Relaxed crystal structures

SrAs2S4 (P1), relaxed in r2SCAN:
{"group": "P1", "cell": {"a": 5.971, "b": 5.864, "c": 5.744, "alpha": 97.12, "beta": 99.74, "gamma": 101.46}, "sites": [["Sr", "1a", 0, 0, 0], ["As", "1a", 0.4616, 0.8752, 0.5095], ["As", "1a", 0.7251, 0.424, 0.2991], ["S", "1a", 0.1123, 0.9401, 0.5146], ["S", "1a", 0.3637, 0.5086, 0.2928], ["S", "1a", 0.5372, 1.0296, 0.1697], ["S", "1a", 0.7973, 0.4613, 0.9406]]}

Sr2GeS4 (P21), relaxed in r2SCAN:
{"group": "P2_1", "cell": {"a": 6.801, "b": 7.063, "c": 7.903, "beta": 93.8}, "sites": [["Sr", "2a", 0.2975, 0.275, 0.5454], ["Sr", "2a", 0.744, 0.3239, 0.0853], ["Ge", "2a", 0.2003, 0.731, 0.3149], ["S", "2a", 0.9324, 0.7166, 0.1399], ["S", "2a", 0.1217, 0.678, 0.5754], ["S", "2a", 0.3642, -0.0062, 0.2654], ["S", "2a", 0.4109, 0.5076, 0.2424]]}

Sr7S2Br10 (Pm), relaxed in r2SCAN:
{"group": "Pm", "cell": {"a": 12.331, "b": 4.407, "c": 12.374, "beta": 119.94}, "sites": [["Sr", "1a", 0, 0, 0], ["Sr", "1a", 0.1201, 0, 0.7174], ["Sr", "1a", 0.2345, 0, 0.3964], ["Sr", "1a", 0.5566, 0, 0.8367], ["Sr", "1b", 0.8507, 0.5, 0.2554], ["Sr", "1b", 0.6832, 0.5, 0.5336], ["Sr", "1b", 0.3854, 0.5, 0.0993], ["S", "1a", 0.2244, 0, -0.0218], ["S", "1a", -0.0241, 0, 0.2232], ["Br", "1a", 0.7231, 0, 0.7185], ["Br", "1a", 0.49, 0, 0.3499], ["Br", "1a", 0.6055, 0, 0.1155], ["Br", "1a", 0.8325, 0, 0.4639], ["Br", "1b", 0.4415, 0.5, 0.5821], ["Br", "1b", 0.3737, 0.5, 0.8353], ["Br", "1b", 0.1153, 0.5, 0.5204], ["Br", "1b", 0.7579, 0.5, -0.0373], ["Br", "1b", -0.0319, 0.5, 0.7608], ["Br", "1b", 0.1989, 0.5, 0.2035]]}

Sr7S2Br10 (Pm), relaxed in r2SCAN:
{"group": "Pm", "cell": {"a": 12.365, "b": 4.301, "c": 12.499, "beta": 120.1}, "sites": [["Sr", "1a", 0, 0, 0], ["Sr", "1a", 0.1771, 0, 0.7189], ["Sr", "1a", 0.3378, 0, 0.4195], ["Sr", "1a", 0.6341, 0, 0.8762], ["Sr", "1b", 0.8752, 0.5, 0.2627], ["Sr", "1b", 0.7177, 0.5, 0.5347], ["Sr", "1b", 0.4602, 0.5, 0.166], ["Br", "1a", 0.2716, 0, 0], ["Br", "1a", 0.0435, 0, 0.2682], ["Br", "1a", 0.7763, 0, 0.7312], ["S", "1a", 0.5415, 0, 0.3633], ["Br", "1a", 0.6545, 0, 0.1391], ["Br", "1a", 0.8864, 0, 0.4714], ["Br", "1b", 0.5012, 0.5, 0.6129], ["Br", "1b", 0.4265, 0.5, 0.8659], ["Br", "1b", 0.1747, 0.5, 0.5366], ["S", "1b", 0.8262, 0.5, -0.001], ["Br", "1b", 0.028, 0.5, 0.7687], ["Br", "1b", 0.2323, 0.5, 0.21]]}

Sr2SiS4 (P21), relaxed in r2SCAN:
{"group": "P2_1", "cell": {"a": 6.558, "b": 6.786, "c": 8.031, "beta": 93.5}, "sites": [["Sr", "2a", 0.3001, 0.275, 0.5399], ["Sr", "2a", 0.7374, 0.2905, 0.0922], ["Si", "2a", 0.2007, 0.7448, 0.3005], ["S", "2a", 0.9272, 0.7312, 0.1461], ["S", "2a", 0.1445, 0.7138, 0.555], ["S", "2a", 0.364, 0.0051, 0.2486], ["S", "2a", 0.3985, 0.5136, 0.2339]]}

Sr2SCl2 (P63mc), relaxed in r2SCAN:
{"group": "P6_3mc", "cell": {"a": 4.363, "c": 18.402}, "sites": [["Cl", "2a", 0, 0, 0.0821], ["Sr", "2b", "2/3", "1/3", 0.1594], ["S", "2b", "1/3", "2/3", 0.2527], ["Sr", "2a", 0, 0, 0.3467], ["Cl", "2b", "2/3", "1/3", 0.4229]]}

Sr2SBr2 (P63mc), relaxed in r2SCAN:
{"group": "P6_3mc", "cell": {"a": 4.409, "c": 20.051}, "sites": [["Br", "2a", 0, 0, 0.0825], ["Sr", "2b", "2/3", "1/3", 0.1645], ["S", "2b", "1/3", "2/3", 0.2497], ["Sr", "2a", 0, 0, 0.335], ["Br", "2b", "2/3", "1/3", 0.4168]]}

Sr3SCl4 (P3m1), relaxed in r2SCAN:
{"group": "P3m1", "cell": {"a": 4.411, "c": 14.704}, "sites": [["Cl", "1a", 0, 0, 0.0432], ["Sr", "1c", "2/3", "1/3", 0.1379], ["S", "1b", "1/3", "2/3", 0.2541], ["Sr", "1a", 0, 0, 0.3704], ["Cl", "1c", "2/3", "1/3", 0.463], ["Cl", "1a", 0, 0, 0.6414], ["Sr", "1c", "2/3", "1/3", 0.7349], ["Cl", "1b", "1/3", "2/3", 0.8305]]}

Sr3SCl4 (P63mc), relaxed in r2SCAN:
{"group": "P6_3mc", "cell": {"a": 4.437, "c": 28.394}, "sites": [["Cl", "2a", 0, 0, 0.022], ["Sr", "2b", "2/3", "1/3", 0.0696], ["S", "2b", "1/3", "2/3", 0.1297], ["Sr", "2a", 0, 0, 0.1894], ["Cl", "2b", "2/3", "1/3", 0.2369], ["Cl", "2a", 0, 0, 0.3263], ["Sr", "2b", "2/3", "1/3", 0.3737], ["Cl", "2b", "1/3", "2/3", 0.4227]]}
